Relaxed structures from a DFT study of an adlayer of SiF on Si-terminated NiSi2(111)

They can include metastable forms and reference structures, such as a clean host or a free molecule. Learned potentials proposed many of the starting structures, and made any amorphous part.

A slab (FNi36Si73), relaxed in rev-vdW-DF2 with the first 54 atoms held:
110
Lattice="11.5344 0 0 -5.7672 9.9891 0 0 0 27.5" pbc="T T F"
Si 0 2.22 6
Si 3.845 2.22 6
Si 7.69 2.22 6
Si -1.922 5.55 6
Si 1.922 5.55 6
Si 5.767 5.55 6
Si -3.845 8.879 6
Si 0 8.879 6
Si 3.845 8.879 6
Ni 1.922 1.11 6.785
Ni 5.767 1.11 6.785
Ni 9.612 1.11 6.785
Ni 0 4.44 6.785
Ni 3.845 4.44 6.785
Ni 7.69 4.44 6.785
Ni -1.922 7.769 6.785
Ni 1.922 7.769 6.785
Ni 5.767 7.769 6.785
Si 0 0 7.57
Si 3.845 0 7.57
Si 7.69 0 7.57
Si -1.922 3.33 7.57
Si 1.922 3.33 7.57
Si 5.767 3.33 7.57
Si -3.845 6.659 7.57
Si 0 6.659 7.57
Si 3.845 6.659 7.57
Si 1.922 1.11 9.139
Si 5.767 1.11 9.139
Si 9.612 1.11 9.139
Si 0 4.44 9.139
Si 3.845 4.44 9.139
Si 7.69 4.44 9.139
Si -1.922 7.769 9.139
Si 1.922 7.769 9.139
Si 5.767 7.769 9.139
Ni 0 0 9.924
Ni 3.845 0 9.924
Ni 7.69 0 9.924
Ni -1.922 3.33 9.924
Ni 1.922 3.33 9.924
Ni 5.767 3.33 9.924
Ni -3.845 6.659 9.924
Ni 0 6.659 9.924
Ni 3.845 6.659 9.924
Si 0 2.22 10.709
Si 3.845 2.22 10.709
Si 7.69 2.22 10.709
Si -1.922 5.55 10.709
Si 1.922 5.55 10.709
Si 5.767 5.55 10.709
Si -3.845 8.879 10.709
Si 0 8.879 10.709
Si 3.845 8.879 10.709
Si 7.72 0.001 12.27
Si -1.893 3.313 12.282
Si 1.951 3.293 12.275
Si 5.8 3.313 12.283
Si -3.814 6.64 12.283
Si 0.014 6.632 12.27
Si 3.892 6.632 12.273
Si -5.721 9.983 12.275
Si -1.91 9.982 12.272
Ni 1.954 5.494 13.039
Ni -0.001 8.88 13.035
Ni 3.909 8.879 13.039
Ni 0.03 2.202 13.083
Ni 3.878 2.202 13.079
Ni 7.723 2.201 13.066
Ni -1.89 5.53 13.066
Ni 5.801 5.53 13.066
Ni -3.813 8.859 13.08
Si 1.952 7.752 13.579
Si 1.955 1.091 13.882
Si 5.803 1.095 13.878
Si 9.647 1.094 13.881
Si 0.031 4.418 13.881
Si 3.885 4.418 13.876
Si 7.725 4.419 13.875
Si -1.891 7.746 13.879
Si 5.805 7.745 13.877
Si 1.976 5.497 15.434
Si 0.04 8.857 15.431
Si 3.918 8.86 15.434
Si 0.044 2.195 15.474
Si 3.906 2.194 15.472
Si 7.744 2.202 15.465
Si -1.88 5.512 15.464
Si 5.83 5.513 15.466
Si -3.792 8.839 15.472
Ni 1.98 7.737 15.745
Ni 1.977 1.078 16.184
Ni 5.835 1.072 16.192
Ni 9.653 1.072 16.194
Ni 0.054 4.424 16.194
Ni 3.899 4.422 16.19
Ni 7.743 4.409 16.181
Ni -1.855 7.73 16.193
Ni 5.809 7.731 16.191
Si -1.87 3.3 16.925
Si 1.976 3.309 16.922
Si 5.818 3.297 16.92
Si -3.791 6.631 16.921
Si -5.723 9.954 16.923
Si -1.859 9.953 16.918
Si 0.159 6.69 16.986
Si 3.797 6.687 16.985
Si 1.975 9.841 16.986
Si 1.978 7.743 18.214
F 1.981 7.742 19.835

A slab (FNi36Si73), relaxed in rev-vdW-DF2 with the first 54 atoms held:
110
Lattice="11.5344 0 0 -5.7672 9.9891 0 0 0 27.5" pbc="T T F"
Si 0 2.22 6
Si 3.845 2.22 6
Si 7.69 2.22 6
Si -1.922 5.55 6
Si 1.922 5.55 6
Si 5.767 5.55 6
Si -3.845 8.879 6
Si 0 8.879 6
Si 3.845 8.879 6
Ni 1.922 1.11 6.785
Ni 5.767 1.11 6.785
Ni 9.612 1.11 6.785
Ni 0 4.44 6.785
Ni 3.845 4.44 6.785
Ni 7.69 4.44 6.785
Ni -1.922 7.769 6.785
Ni 1.922 7.769 6.785
Ni 5.767 7.769 6.785
Si 0 0 7.57
Si 3.845 0 7.57
Si 7.69 0 7.57
Si -1.922 3.33 7.57
Si 1.922 3.33 7.57
Si 5.767 3.33 7.57
Si -3.845 6.659 7.57
Si 0 6.659 7.57
Si 3.845 6.659 7.57
Si 1.922 1.11 9.139
Si 5.767 1.11 9.139
Si 9.612 1.11 9.139
Si 0 4.44 9.139
Si 3.845 4.44 9.139
Si 7.69 4.44 9.139
Si -1.922 7.769 9.139
Si 1.922 7.769 9.139
Si 5.767 7.769 9.139
Ni 0 0 9.924
Ni 3.845 0 9.924
Ni 7.69 0 9.924
Ni -1.922 3.33 9.924
Ni 1.922 3.33 9.924
Ni 5.767 3.33 9.924
Ni -3.845 6.659 9.924
Ni 0 6.659 9.924
Ni 3.845 6.659 9.924
Si 0 2.22 10.709
Si 3.845 2.22 10.709
Si 7.69 2.22 10.709
Si -1.922 5.55 10.709
Si 1.922 5.55 10.709
Si 5.767 5.55 10.709
Si -3.845 8.879 10.709
Si 0 8.879 10.709
Si 3.845 8.879 10.709
Si -1.895 3.311 12.276
Si 1.952 3.31 12.277
Si 5.801 3.322 12.271
Si -3.807 6.645 12.27
Si 0.036 6.64 12.275
Si 3.885 6.636 12.271
Si -5.738 9.966 12.275
Si -1.887 9.975 12.276
Si 1.951 9.969 12.275
Ni 3.879 8.848 13.05
Ni 0.03 2.197 13.07
Ni 3.883 2.212 13.058
Ni 7.713 2.205 13.05
Ni -1.889 5.528 13.056
Ni 1.966 5.526 13.059
Ni 5.817 5.538 13.087
Ni -3.81 8.86 13.054
Ni 0.032 8.857 13.062
Si 1.966 1.089 13.838
Si 9.634 1.081 13.823
Si 0.04 4.424 13.841
Si 5.803 1.091 13.856
Si 3.89 4.425 13.866
Si 7.737 4.414 13.885
Si -1.889 7.744 13.857
Si 1.962 7.745 13.854
Si 5.807 7.76 13.882
Si 0.04 2.18 15.447
Si 3.89 2.197 15.443
Si 7.735 2.2 15.438
Si -1.862 5.547 15.44
Si 1.978 5.505 15.443
Si -3.762 8.838 15.438
Si 3.905 8.835 15.437
Si 0.06 8.851 15.443
Si 5.845 5.534 15.475
Ni 1.974 1.075 16.126
Ni 9.621 1.052 16.104
Ni 0.05 4.405 16.131
Ni 5.812 1.088 16.161
Ni 3.913 4.416 16.17
Ni 7.77 4.413 16.202
Ni -1.847 7.749 16.167
Ni 1.98 7.724 16.158
Ni 5.839 7.76 16.202
Si 1.969 3.294 16.918
Si 5.835 3.303 16.893
Si -3.77 6.641 16.928
Si 0.058 6.609 16.898
Si 3.909 6.64 16.89
Si 1.948 9.942 16.879
Si -1.884 9.972 16.894
Si 0.053 0.002 16.98
Si -1.844 3.283 16.981
Si 10.46 1.541 18.44
F 9.464 0.966 19.593

A slab (FNi36Si73), relaxed in rev-vdW-DF2 with the first 54 atoms held:
110
Lattice="11.5344 0 0 -5.7672 9.9891 0 0 0 27.5" pbc="T T F"
Si 0 2.22 6
Si 3.845 2.22 6
Si 7.69 2.22 6
Si -1.922 5.55 6
Si 1.922 5.55 6
Si 5.767 5.55 6
Si -3.845 8.879 6
Si 0 8.879 6
Si 3.845 8.879 6
Ni 1.922 1.11 6.785
Ni 5.767 1.11 6.785
Ni 9.612 1.11 6.785
Ni 0 4.44 6.785
Ni 3.845 4.44 6.785
Ni 7.69 4.44 6.785
Ni -1.922 7.769 6.785
Ni 1.922 7.769 6.785
Ni 5.767 7.769 6.785
Si 0 0 7.57
Si 3.845 0 7.57
Si 7.69 0 7.57
Si -1.922 3.33 7.57
Si 1.922 3.33 7.57
Si 5.767 3.33 7.57
Si -3.845 6.659 7.57
Si 0 6.659 7.57
Si 3.845 6.659 7.57
Si 1.922 1.11 9.139
Si 5.767 1.11 9.139
Si 9.612 1.11 9.139
Si 0 4.44 9.139
Si 3.845 4.44 9.139
Si 7.69 4.44 9.139
Si -1.922 7.769 9.139
Si 1.922 7.769 9.139
Si 5.767 7.769 9.139
Ni 0 0 9.924
Ni 3.845 0 9.924
Ni 7.69 0 9.924
Ni -1.922 3.33 9.924
Ni 1.922 3.33 9.924
Ni 5.767 3.33 9.924
Ni -3.845 6.659 9.924
Ni 0 6.659 9.924
Ni 3.845 6.659 9.924
Si 0 2.22 10.709
Si 3.845 2.22 10.709
Si 7.69 2.22 10.709
Si -1.922 5.55 10.709
Si 1.922 5.55 10.709
Si 5.767 5.55 10.709
Si -3.845 8.879 10.709
Si 0 8.879 10.709
Si 3.845 8.879 10.709
Si -1.893 3.309 12.275
Si 1.953 3.306 12.275
Si 5.803 3.315 12.276
Si 0.028 6.64 12.276
Si 3.875 6.64 12.277
Si -3.811 6.652 12.271
Si -5.726 9.965 12.271
Si -1.884 9.974 12.27
Si 1.959 9.97 12.275
Ni 0.035 2.188 13.05
Ni -1.898 5.534 13.05
Ni 3.88 2.2 13.054
Ni 7.722 2.198 13.061
Ni 1.954 5.527 13.071
Ni 5.806 5.541 13.058
Ni -3.795 8.868 13.087
Ni 0.034 8.858 13.056
Ni 3.889 8.856 13.059
Si 0.023 4.41 13.822
Si 3.889 4.418 13.837
Si 1.963 7.754 13.841
Si 1.963 1.1 13.883
Si 5.801 1.085 13.857
Si 9.652 1.085 13.854
Si 7.726 4.421 13.856
Si -1.874 7.744 13.885
Si 5.813 7.755 13.866
Si 0.061 2.175 15.437
Si 3.928 2.178 15.438
Si 7.75 2.191 15.442
Si -1.876 5.53 15.438
Si 1.964 5.509 15.448
Si 5.813 5.527 15.443
Si 3.901 8.834 15.443
Si 0.061 8.876 15.439
Si -3.766 8.863 15.475
Ni 0.008 4.38 16.102
Ni 3.898 4.404 16.126
Ni 1.973 7.734 16.131
Ni 1.995 1.101 16.203
Ni 5.843 1.089 16.166
Ni 9.67 1.064 16.157
Ni 7.734 4.417 16.161
Ni -1.841 7.742 16.203
Ni 5.837 7.745 16.171
Si 5.807 3.311 16.893
Si 9.638 3.282 16.878
Si -3.776 6.632 16.893
Si 3.892 6.622 16.917
Si 1.981 9.938 16.897
Si -5.703 9.969 16.89
Si -1.847 9.97 16.928
Si 1.977 3.332 16.979
Si 0.081 6.612 16.981
Si 0.847 4.869 18.438
F -0.146 4.295 19.595

A slab (F3Ni36Si75), relaxed in rev-vdW-DF2 with the first 54 atoms held:
114
Lattice="11.5344 0 0 -5.7672 9.9891 0 0 0 27.5" pbc="T T F"
Si 0 2.22 6
Si 3.845 2.22 6
Si 7.69 2.22 6
Si -1.922 5.55 6
Si 1.922 5.55 6
Si 5.767 5.55 6
Si -3.845 8.879 6
Si 0 8.879 6
Si 3.845 8.879 6
Ni 1.922 1.11 6.785
Ni 5.767 1.11 6.785
Ni 9.612 1.11 6.785
Ni 0 4.44 6.785
Ni 3.845 4.44 6.785
Ni 7.69 4.44 6.785
Ni -1.922 7.769 6.785
Ni 1.922 7.769 6.785
Ni 5.767 7.769 6.785
Si 0 0 7.57
Si 3.845 0 7.57
Si 7.69 0 7.57
Si -1.922 3.33 7.57
Si 1.922 3.33 7.57
Si 5.767 3.33 7.57
Si -3.845 6.659 7.57
Si 0 6.659 7.57
Si 3.845 6.659 7.57
Si 1.922 1.11 9.139
Si 5.767 1.11 9.139
Si 9.612 1.11 9.139
Si 0 4.44 9.139
Si 3.845 4.44 9.139
Si 7.69 4.44 9.139
Si -1.922 7.769 9.139
Si 1.922 7.769 9.139
Si 5.767 7.769 9.139
Ni 0 0 9.924
Ni 3.845 0 9.924
Ni 7.69 0 9.924
Ni -1.922 3.33 9.924
Ni 1.922 3.33 9.924
Ni 5.767 3.33 9.924
Ni -3.845 6.659 9.924
Ni 0 6.659 9.924
Ni 3.845 6.659 9.924
Si 0 2.22 10.709
Si 3.845 2.22 10.709
Si 7.69 2.22 10.709
Si -1.922 5.55 10.709
Si 1.922 5.55 10.709
Si 5.767 5.55 10.709
Si -3.845 8.879 10.709
Si 0 8.879 10.709
Si 3.845 8.879 10.709
Si -1.873 3.305 12.273
Si 1.952 3.307 12.28
Si 5.775 3.305 12.27
Si -3.816 6.652 12.277
Si 0.046 6.656 12.282
Si 3.854 6.655 12.277
Si -5.729 9.964 12.274
Si -1.901 9.965 12.275
Si 1.951 9.963 12.27
Ni 7.719 2.176 13.036
Ni 5.752 5.548 13.048
Ni 0.038 2.19 13.055
Ni 3.87 2.191 13.056
Ni -1.849 5.547 13.054
Ni 1.953 5.521 13.102
Ni -3.812 8.847 13.082
Ni 0.025 8.874 13.064
Ni 3.884 8.872 13.062
Si 7.718 4.427 13.58
Si 1.956 7.765 13.842
Si 1.957 1.077 13.875
Si 5.804 1.095 13.867
Si 9.647 1.097 13.866
Si 0.037 4.395 13.888
Si 3.876 4.397 13.888
Si -1.877 7.75 13.895
Si 5.793 7.751 13.891
Si 0.056 2.149 15.433
Si 3.893 2.15 15.434
Si 7.744 2.199 15.422
Si 0.049 8.906 15.442
Si 3.899 8.907 15.44
Si -1.817 5.535 15.458
Si 1.975 5.546 15.465
Si 5.772 5.534 15.453
Si -3.792 8.829 15.484
Ni 7.746 4.457 15.745
Ni 1.976 7.775 16.126
Ni 1.977 1.04 16.187
Ni 5.832 1.12 16.191
Ni 9.658 1.119 16.189
Ni 0.067 4.359 16.227
Ni 3.886 4.359 16.226
Ni -1.86 7.734 16.213
Ni 5.813 7.734 16.21
Si -5.737 9.958 16.947
Si -1.845 9.957 16.949
Si 1.98 9.973 16.933
Si 1.976 3.175 16.975
Si 5.951 3.357 16.982
Si 9.537 3.357 16.985
Si 7.744 6.536 16.996
Si 0.065 6.727 17.01
Si 3.889 6.729 17.009
Si 7.74 4.425 18.23
Si 0.786 4.943 18.36
Si 3.168 4.946 18.359
F 0.077 4.466 19.725
F 3.876 4.463 19.723
F 7.741 4.452 19.847

A slab (F3Ni36Si75), relaxed in rev-vdW-DF2 with the first 54 atoms held:
114
Lattice="11.5344 0 0 -5.7672 9.9891 0 0 0 27.5" pbc="T T F"
Si 0 2.22 6
Si 3.845 2.22 6
Si 7.69 2.22 6
Si -1.922 5.55 6
Si 1.922 5.55 6
Si 5.767 5.55 6
Si -3.845 8.879 6
Si 0 8.879 6
Si 3.845 8.879 6
Ni 1.922 1.11 6.785
Ni 5.767 1.11 6.785
Ni 9.612 1.11 6.785
Ni 0 4.44 6.785
Ni 3.845 4.44 6.785
Ni 7.69 4.44 6.785
Ni -1.922 7.769 6.785
Ni 1.922 7.769 6.785
Ni 5.767 7.769 6.785
Si 0 0 7.57
Si 3.845 0 7.57
Si 7.69 0 7.57
Si -1.922 3.33 7.57
Si 1.922 3.33 7.57
Si 5.767 3.33 7.57
Si -3.845 6.659 7.57
Si 0 6.659 7.57
Si 3.845 6.659 7.57
Si 1.922 1.11 9.139
Si 5.767 1.11 9.139
Si 9.612 1.11 9.139
Si 0 4.44 9.139
Si 3.845 4.44 9.139
Si 7.69 4.44 9.139
Si -1.922 7.769 9.139
Si 1.922 7.769 9.139
Si 5.767 7.769 9.139
Ni 0 0 9.924
Ni 3.845 0 9.924
Ni 7.69 0 9.924
Ni -1.922 3.33 9.924
Ni 1.922 3.33 9.924
Ni 5.767 3.33 9.924
Ni -3.845 6.659 9.924
Ni 0 6.659 9.924
Ni 3.845 6.659 9.924
Si 0 2.22 10.709
Si 3.845 2.22 10.709
Si 7.69 2.22 10.709
Si -1.922 5.55 10.709
Si 1.922 5.55 10.709
Si 5.767 5.55 10.709
Si -3.845 8.879 10.709
Si 0 8.879 10.709
Si 3.845 8.879 10.709
Si -1.895 3.303 12.268
Si 1.956 3.314 12.281
Si 5.799 3.315 12.276
Si -3.829 6.633 12.263
Si 0.035 6.646 12.275
Si 3.869 6.655 12.292
Si -5.744 9.954 12.271
Si -1.886 9.967 12.274
Si 1.955 9.973 12.277
Ni 3.884 2.2 13.05
Ni -1.906 5.533 13.03
Ni -3.816 8.839 13.038
Ni 0.028 2.178 13.05
Ni 7.728 2.203 13.065
Ni 1.954 5.534 13.078
Ni 5.79 5.533 13.069
Ni 0.039 8.86 13.059
Ni 3.875 8.88 13.11
Si 1.964 1.07 13.797
Si 0.02 4.413 13.763
Si -1.882 7.744 13.83
Si 5.81 1.09 13.854
Si 9.639 1.107 13.91
Si 3.874 4.413 13.862
Si 7.719 4.424 13.855
Si 5.799 7.746 13.873
Si 1.954 7.754 13.883
Si 0.079 2.138 15.412
Si 3.915 2.175 15.436
Si -1.863 5.529 15.392
Si -3.748 8.793 15.408
Si 0.059 8.883 15.441
Si 7.734 2.213 15.454
Si 1.962 5.53 15.484
Si 5.805 5.525 15.456
Si 3.907 8.887 15.512
Ni 0.043 4.342 16.009
Ni 2.005 1.017 16.067
Ni -1.829 7.727 16.131
Ni 5.829 1.1 16.167
Ni 3.885 4.403 16.166
Ni 7.734 4.434 16.16
Ni 5.825 7.732 16.181
Ni 1.976 7.756 16.199
Ni 9.655 1.166 16.27
Si 1.974 3.244 16.851
Si 5.814 3.316 16.912
Si 3.895 6.62 16.931
Si -3.763 6.652 16.921
Si -5.635 9.909 16.948
Si -1.868 9.945 16.904
Si 1.938 9.963 16.94
Si -1.891 3.438 17.049
Si 0.051 6.613 16.953
Si 10.636 1.457 18.399
Si -0.565 4.979 18.54
Si 0.781 3.122 18.879
F 9.811 0.991 19.708
F -1.577 5.508 19.694
F 1.585 2.784 20.24

A slab (F3Ni36Si75), relaxed in rev-vdW-DF2 with the first 54 atoms held:
114
Lattice="11.5344 0 0 -5.7672 9.9891 0 0 0 27.5" pbc="T T F"
Si 0 2.22 6
Si 3.845 2.22 6
Si 7.69 2.22 6
Si -1.922 5.55 6
Si 1.922 5.55 6
Si 5.767 5.55 6
Si -3.845 8.879 6
Si 0 8.879 6
Si 3.845 8.879 6
Ni 1.922 1.11 6.785
Ni 5.767 1.11 6.785
Ni 9.612 1.11 6.785
Ni 0 4.44 6.785
Ni 3.845 4.44 6.785
Ni 7.69 4.44 6.785
Ni -1.922 7.769 6.785
Ni 1.922 7.769 6.785
Ni 5.767 7.769 6.785
Si 0 0 7.57
Si 3.845 0 7.57
Si 7.69 0 7.57
Si -1.922 3.33 7.57
Si 1.922 3.33 7.57
Si 5.767 3.33 7.57
Si -3.845 6.659 7.57
Si 0 6.659 7.57
Si 3.845 6.659 7.57
Si 1.922 1.11 9.139
Si 5.767 1.11 9.139
Si 9.612 1.11 9.139
Si 0 4.44 9.139
Si 3.845 4.44 9.139
Si 7.69 4.44 9.139
Si -1.922 7.769 9.139
Si 1.922 7.769 9.139
Si 5.767 7.769 9.139
Ni 0 0 9.924
Ni 3.845 0 9.924
Ni 7.69 0 9.924
Ni -1.922 3.33 9.924
Ni 1.922 3.33 9.924
Ni 5.767 3.33 9.924
Ni -3.845 6.659 9.924
Ni 0 6.659 9.924
Ni 3.845 6.659 9.924
Si 0 2.22 10.709
Si 3.845 2.22 10.709
Si 7.69 2.22 10.709
Si -1.922 5.55 10.709
Si 1.922 5.55 10.709
Si 5.767 5.55 10.709
Si -3.845 8.879 10.709
Si 0 8.879 10.709
Si 3.845 8.879 10.709
Si -1.889 3.335 12.273
Si 1.973 3.325 12.275
Si 5.782 3.325 12.275
Si -3.814 6.63 12.298
Si 0.026 6.648 12.288
Si 3.872 6.618 12.28
Si -5.709 9.955 12.268
Si -1.9 9.968 12.274
Si 1.937 9.97 12.266
Ni 0.069 2.209 13.022
Ni 7.699 2.222 13.035
Ni 3.885 8.832 13.006
Ni 0.023 8.876 13.042
Ni 3.874 2.194 13.071
Ni -1.877 5.529 13.088
Ni 1.945 5.531 13.093
Ni 5.785 5.528 13.098
Ni -3.808 8.851 13.079
Si 9.652 1.085 13.58
Si 1.952 7.767 13.834
Si 1.96 1.08 13.882
Si 5.803 1.098 13.868
Si 0.036 4.406 13.89
Si 3.871 4.409 13.9
Si 7.72 4.431 13.884
Si -1.876 7.748 13.894
Si 5.799 7.748 13.886
Si 0.064 2.166 15.397
Si 7.718 2.218 15.423
Si 0.045 8.891 15.429
Si 3.899 8.873 15.382
Si 3.897 2.159 15.451
Si -1.844 5.535 15.502
Si 5.784 5.533 15.511
Si 1.966 5.553 15.46
Si -3.773 8.816 15.48
Ni 9.651 1.092 15.748
Ni 1.983 7.784 16.116
Ni 1.958 1.036 16.2
Ni 5.83 1.099 16.186
Ni 0.069 4.347 16.22
Ni 3.854 4.368 16.233
Ni 7.744 4.43 16.19
Ni -1.841 7.74 16.204
Ni 5.808 7.766 16.199
Si 5.856 3.291 16.945
Si 7.832 0.034 16.989
Si 11.468 0.027 16.993
Si 1.966 3.169 17.007
Si 9.63 3.184 16.976
Si -3.792 6.645 16.967
Si 0.081 6.728 17.004
Si 3.886 6.774 17.026
Si -1.852 9.952 16.957
Si 9.642 1.107 18.219
Si 0.778 4.927 18.355
Si 3.159 4.999 18.365
F 0.051 4.487 19.724
F 3.876 4.525 19.728
F 9.674 1.059 19.837

A slab (F3Ni36Si75), relaxed in rev-vdW-DF2 with the first 54 atoms held:
114
Lattice="11.5344 0 0 -5.7672 9.9891 0 0 0 27.5" pbc="T T F"
Si 0 2.22 6
Si 3.845 2.22 6
Si 7.69 2.22 6
Si -1.922 5.55 6
Si 1.922 5.55 6
Si 5.767 5.55 6
Si -3.845 8.879 6
Si 0 8.879 6
Si 3.845 8.879 6
Ni 1.922 1.11 6.785
Ni 5.767 1.11 6.785
Ni 9.612 1.11 6.785
Ni 0 4.44 6.785
Ni 3.845 4.44 6.785
Ni 7.69 4.44 6.785
Ni -1.922 7.769 6.785
Ni 1.922 7.769 6.785
Ni 5.767 7.769 6.785
Si 0 0 7.57
Si 3.845 0 7.57
Si 7.69 0 7.57
Si -1.922 3.33 7.57
Si 1.922 3.33 7.57
Si 5.767 3.33 7.57
Si -3.845 6.659 7.57
Si 0 6.659 7.57
Si 3.845 6.659 7.57
Si 1.922 1.11 9.139
Si 5.767 1.11 9.139
Si 9.612 1.11 9.139
Si 0 4.44 9.139
Si 3.845 4.44 9.139
Si 7.69 4.44 9.139
Si -1.922 7.769 9.139
Si 1.922 7.769 9.139
Si 5.767 7.769 9.139
Ni 0 0 9.924
Ni 3.845 0 9.924
Ni 7.69 0 9.924
Ni -1.922 3.33 9.924
Ni 1.922 3.33 9.924
Ni 5.767 3.33 9.924
Ni -3.845 6.659 9.924
Ni 0 6.659 9.924
Ni 3.845 6.659 9.924
Si 0 2.22 10.709
Si 3.845 2.22 10.709
Si 7.69 2.22 10.709
Si -1.922 5.55 10.709
Si 1.922 5.55 10.709
Si 5.767 5.55 10.709
Si -3.845 8.879 10.709
Si 0 8.879 10.709
Si 3.845 8.879 10.709
Si -1.877 3.305 12.273
Si 1.968 3.319 12.29
Si 5.803 3.325 12.271
Si -3.827 6.629 12.264
Si 0.025 6.64 12.282
Si 3.871 6.643 12.269
Si -5.734 9.976 12.271
Si -1.891 9.974 12.28
Si 1.951 9.978 12.276
Ni -1.903 5.517 13.039
Ni -3.823 8.845 13.028
Ni 3.881 8.863 13.043
Ni 0.05 2.201 13.079
Ni 3.905 2.205 13.065
Ni 7.729 2.211 13.05
Ni 1.955 5.546 13.075
Ni 5.784 5.541 13.087
Ni 0.033 8.864 13.077
Si 1.983 1.075 13.832
Si 9.653 1.095 13.843
Si -1.904 7.736 13.812
Si 5.824 1.103 13.866
Si 0.032 4.429 13.856
Si 3.869 4.417 13.892
Si 7.711 4.426 13.863
Si 1.972 7.761 13.863
Si 5.798 7.759 13.879
Si 7.779 2.233 15.424
Si -1.913 5.478 15.412
Si -3.833 8.814 15.4
Si 0.026 8.844 15.432
Si 3.901 8.865 15.411
Si 0.1 2.195 15.461
Si 3.926 2.183 15.459
Si 5.786 5.538 15.468
Si 1.944 5.579 15.471
Ni 2.041 1.032 16.109
Ni 9.703 1.108 16.134
Ni 0.045 4.417 16.149
Ni -1.888 7.706 16.091
Ni 5.889 1.091 16.199
Ni 3.848 4.406 16.209
Ni 7.702 4.424 16.175
Ni 1.988 7.803 16.2
Ni 5.795 7.762 16.211
Si 5.8 3.336 16.916
Si -3.788 6.648 16.913
Si 3.907 6.625 16.936
Si -1.916 9.879 16.933
Si 0.057 0.003 17.009
Si 7.863 0.048 16.971
Si -1.867 3.325 16.966
Si 1.936 3.286 17.012
Si -0.038 6.578 16.985
Si 5.7 0.179 18.332
Si 1.133 8.113 18.333
Si 1.271 1.489 18.421
F 2.255 0.935 19.592
F 5.728 1.018 19.706
F 1.896 7.733 19.703

A slab (F6Ni36Si78), relaxed in rev-vdW-DF2 with the first 54 atoms held:
120
Lattice="11.5344 0 0 -5.7672 9.9891 0 0 0 27.5" pbc="T T F"
Si 0 2.22 6
Si 3.845 2.22 6
Si 7.69 2.22 6
Si -1.922 5.55 6
Si 1.922 5.55 6
Si 5.767 5.55 6
Si -3.845 8.879 6
Si 0 8.879 6
Si 3.845 8.879 6
Ni 1.922 1.11 6.785
Ni 5.767 1.11 6.785
Ni 9.612 1.11 6.785
Ni 0 4.44 6.785
Ni 3.845 4.44 6.785
Ni 7.69 4.44 6.785
Ni -1.922 7.769 6.785
Ni 1.922 7.769 6.785
Ni 5.767 7.769 6.785
Si 0 0 7.57
Si 3.845 0 7.57
Si 7.69 0 7.57
Si -1.922 3.33 7.57
Si 1.922 3.33 7.57
Si 5.767 3.33 7.57
Si -3.845 6.659 7.57
Si 0 6.659 7.57
Si 3.845 6.659 7.57
Si 1.922 1.11 9.139
Si 5.767 1.11 9.139
Si 9.612 1.11 9.139
Si 0 4.44 9.139
Si 3.845 4.44 9.139
Si 7.69 4.44 9.139
Si -1.922 7.769 9.139
Si 1.922 7.769 9.139
Si 5.767 7.769 9.139
Ni 0 0 9.924
Ni 3.845 0 9.924
Ni 7.69 0 9.924
Ni -1.922 3.33 9.924
Ni 1.922 3.33 9.924
Ni 5.767 3.33 9.924
Ni -3.845 6.659 9.924
Ni 0 6.659 9.924
Ni 3.845 6.659 9.924
Si 0 2.22 10.709
Si 3.845 2.22 10.709
Si 7.69 2.22 10.709
Si -1.922 5.55 10.709
Si 1.922 5.55 10.709
Si 5.767 5.55 10.709
Si -3.845 8.879 10.709
Si 0 8.879 10.709
Si 3.845 8.879 10.709
Si -1.897 3.315 12.284
Si 1.957 3.309 12.277
Si 5.793 3.313 12.273
Si -3.818 6.643 12.273
Si 0.025 6.645 12.284
Si 3.88 6.638 12.277
Si -5.732 9.968 12.277
Si -1.896 9.973 12.273
Si 1.948 9.974 12.284
Ni 3.875 2.201 13.048
Ni 5.798 5.53 13.048
Ni -3.814 8.86 13.048
Ni 0.043 2.194 13.057
Ni 7.711 2.208 13.058
Ni -1.902 5.537 13.058
Ni 1.965 5.524 13.057
Ni 0.021 8.867 13.058
Ni 3.887 8.854 13.057
Si 9.643 1.091 13.773
Si 0.031 4.421 13.773
Si 1.953 7.75 13.773
Si 1.963 1.085 13.853
Si 5.789 1.097 13.858
Si 3.885 4.415 13.853
Si 7.712 4.426 13.858
Si 5.808 7.744 13.853
Si -1.9 7.756 13.858
Si 3.893 2.19 15.445
Si 5.816 5.52 15.445
Si -3.797 8.85 15.445
Si 0.054 2.188 15.467
Si 7.705 2.211 15.462
Si -1.907 5.54 15.462
Si 1.977 5.517 15.467
Si 3.899 8.847 15.467
Si 0.016 8.87 15.462
Ni 9.637 1.094 16.019
Ni 0.025 4.424 16.019
Ni 1.947 7.754 16.019
Ni 1.976 1.077 16.139
Ni 3.898 4.407 16.139
Ni 5.821 7.737 16.139
Ni 5.793 1.095 16.165
Ni 7.715 4.424 16.165
Ni -1.897 7.754 16.165
Si -1.892 3.311 16.861
Si 1.955 3.309 16.926
Si 5.791 3.314 16.939
Si -3.821 6.644 16.939
Si 0.03 6.641 16.861
Si 3.878 6.639 16.926
Si -5.734 9.969 16.926
Si -1.898 9.974 16.939
Si 1.952 9.971 16.861
Si -1.109 2.86 19.043
Si 0.813 6.19 19.043
Si 2.735 9.52 19.043
Si 10.65 0.51 19.051
Si 1.039 3.84 19.051
Si 2.961 7.169 19.051
F 7.567 0.072 20.248
F 9.489 3.401 20.248
F -0.123 6.73 20.249
F 1.937 3.315 20.298
F 3.859 6.646 20.299
F -5.754 9.974 20.298
